Relaxed structures from a DFT study of HCOO adsorbed on Ir(111)

They can include metastable forms and reference structures, such as a clean host or a free molecule. Learned potentials proposed many of the starting structures, and made any amorphous part.

A slab (CHIr96O2), relaxed in rev-vdW-DF2 with the first 64 atoms held:
100
Lattice="10.9144 0 0 -5.4572 9.4522 0 0 0 27.5" pbc="T T F"
Ir 1.364 0.788 6
Ir 4.093 0.788 6
Ir 6.822 0.788 6
Ir 9.55 0.788 6
Ir 0 3.151 6
Ir 2.729 3.151 6
Ir 5.457 3.151 6
Ir 8.186 3.151 6
Ir -1.364 5.514 6
Ir 1.364 5.514 6
Ir 4.093 5.514 6
Ir 6.822 5.514 6
Ir -2.729 7.877 6
Ir 0 7.877 6
Ir 2.729 7.877 6
Ir 5.457 7.877 6
Ir 0 0 8.228
Ir 2.729 0 8.228
Ir 5.457 0 8.228
Ir 8.186 0 8.228
Ir -1.364 2.363 8.228
Ir 1.364 2.363 8.228
Ir 4.093 2.363 8.228
Ir 6.822 2.363 8.228
Ir -2.729 4.726 8.228
Ir 0 4.726 8.228
Ir 2.729 4.726 8.228
Ir 5.457 4.726 8.228
Ir -4.093 7.089 8.228
Ir -1.364 7.089 8.228
Ir 1.364 7.089 8.228
Ir 4.093 7.089 8.228
Ir 0 1.575 10.456
Ir 2.729 1.575 10.456
Ir 5.457 1.575 10.456
Ir 8.186 1.575 10.456
Ir -1.364 3.938 10.456
Ir 1.364 3.938 10.456
Ir 4.093 3.938 10.456
Ir 6.822 3.938 10.456
Ir -2.729 6.301 10.456
Ir 0 6.301 10.456
Ir 2.729 6.301 10.456
Ir 5.457 6.301 10.456
Ir -4.093 8.665 10.456
Ir -1.364 8.665 10.456
Ir 1.364 8.665 10.456
Ir 4.093 8.665 10.456
Ir 1.364 0.788 12.684
Ir 4.093 0.788 12.684
Ir 6.822 0.788 12.684
Ir 9.55 0.788 12.684
Ir 0 3.151 12.684
Ir 2.729 3.151 12.684
Ir 5.457 3.151 12.684
Ir 8.186 3.151 12.684
Ir -1.364 5.514 12.684
Ir 1.364 5.514 12.684
Ir 4.093 5.514 12.684
Ir 6.822 5.514 12.684
Ir -2.729 7.877 12.684
Ir 0 7.877 12.684
Ir 2.729 7.877 12.684
Ir 5.457 7.877 12.684
Ir 8.191 -0.001 14.893
Ir -1.343 2.35 14.933
Ir 1.358 2.352 14.92
Ir 4.094 2.357 14.891
Ir 6.831 2.363 14.894
Ir -2.723 4.725 14.899
Ir 0.006 4.722 14.899
Ir 2.733 4.722 14.896
Ir 5.467 4.729 14.892
Ir -4.087 7.107 14.93
Ir -1.362 7.09 14.9
Ir 1.367 7.085 14.897
Ir 4.1 7.088 14.893
Ir -2.738 9.444 14.919
Ir -5.453 9.45 14.927
Ir 0.002 9.45 14.896
Ir 0.007 1.578 17.15
Ir 2.783 1.592 17.061
Ir 5.474 1.572 17.078
Ir 8.177 1.566 17.078
Ir -1.356 3.948 17.08
Ir 1.385 3.95 17.076
Ir 4.11 3.935 17.079
Ir 6.833 3.934 17.079
Ir -2.707 6.282 17.08
Ir 0.011 6.295 17.084
Ir 2.739 6.29 17.081
Ir 5.458 6.282 17.075
Ir -4.078 8.649 17.148
Ir 4.059 8.635 17.066
Ir -1.331 8.658 17.079
Ir 1.372 8.657 17.079
O 0.137 1.382 19.239
O -4.177 8.856 19.239
C 0.709 0.393 19.787
H 0.714 0.396 20.891

A slab (CHIr96O2), relaxed in rev-vdW-DF2 with the first 64 atoms held:
100
Lattice="10.9144 0 0 -5.4572 9.4522 0 0 0 27.5" pbc="T T F"
Ir 1.364 0.788 6
Ir 4.093 0.788 6
Ir 6.822 0.788 6
Ir 9.55 0.788 6
Ir 0 3.151 6
Ir 2.729 3.151 6
Ir 5.457 3.151 6
Ir 8.186 3.151 6
Ir -1.364 5.514 6
Ir 1.364 5.514 6
Ir 4.093 5.514 6
Ir 6.822 5.514 6
Ir -2.729 7.877 6
Ir 0 7.877 6
Ir 2.729 7.877 6
Ir 5.457 7.877 6
Ir 0 0 8.228
Ir 2.729 0 8.228
Ir 5.457 0 8.228
Ir 8.186 0 8.228
Ir -1.364 2.363 8.228
Ir 1.364 2.363 8.228
Ir 4.093 2.363 8.228
Ir 6.822 2.363 8.228
Ir -2.729 4.726 8.228
Ir 0 4.726 8.228
Ir 2.729 4.726 8.228
Ir 5.457 4.726 8.228
Ir -4.093 7.089 8.228
Ir -1.364 7.089 8.228
Ir 1.364 7.089 8.228
Ir 4.093 7.089 8.228
Ir 0 1.575 10.456
Ir 2.729 1.575 10.456
Ir 5.457 1.575 10.456
Ir 8.186 1.575 10.456
Ir -1.364 3.938 10.456
Ir 1.364 3.938 10.456
Ir 4.093 3.938 10.456
Ir 6.822 3.938 10.456
Ir -2.729 6.301 10.456
Ir 0 6.301 10.456
Ir 2.729 6.301 10.456
Ir 5.457 6.301 10.456
Ir -4.093 8.665 10.456
Ir -1.364 8.665 10.456
Ir 1.364 8.665 10.456
Ir 4.093 8.665 10.456
Ir 1.364 0.788 12.684
Ir 4.093 0.788 12.684
Ir 6.822 0.788 12.684
Ir 9.55 0.788 12.684
Ir 0 3.151 12.684
Ir 2.729 3.151 12.684
Ir 5.457 3.151 12.684
Ir 8.186 3.151 12.684
Ir -1.364 5.514 12.684
Ir 1.364 5.514 12.684
Ir 4.093 5.514 12.684
Ir 6.822 5.514 12.684
Ir -2.729 7.877 12.684
Ir 0 7.877 12.684
Ir 2.729 7.877 12.684
Ir 5.457 7.877 12.684
Ir -1.344 2.35 14.933
Ir 1.357 2.351 14.92
Ir 4.093 2.357 14.891
Ir 6.83 2.363 14.894
Ir -2.724 4.724 14.899
Ir 0.005 4.722 14.899
Ir 2.732 4.721 14.896
Ir 5.466 4.729 14.892
Ir -4.088 7.107 14.93
Ir -1.362 7.089 14.9
Ir 1.366 7.085 14.897
Ir 4.099 7.088 14.893
Ir -5.454 9.45 14.927
Ir -2.739 9.443 14.919
Ir 0.001 9.45 14.896
Ir 2.733 9.451 14.893
Ir 2.782 1.592 17.061
Ir 5.473 1.572 17.078
Ir 8.176 1.566 17.078
Ir -1.357 3.947 17.08
Ir 1.384 3.949 17.076
Ir 4.109 3.935 17.079
Ir 6.832 3.934 17.079
Ir -2.708 6.282 17.08
Ir 0.01 6.295 17.084
Ir 2.738 6.29 17.081
Ir 5.457 6.282 17.075
Ir -4.079 8.649 17.148
Ir 4.058 8.635 17.066
Ir -1.332 8.657 17.079
Ir 1.371 8.657 17.079
Ir 0.007 1.577 17.15
O 0.135 1.381 19.239
O -4.179 8.854 19.239
C 0.708 0.392 19.787
H 0.713 0.395 20.892
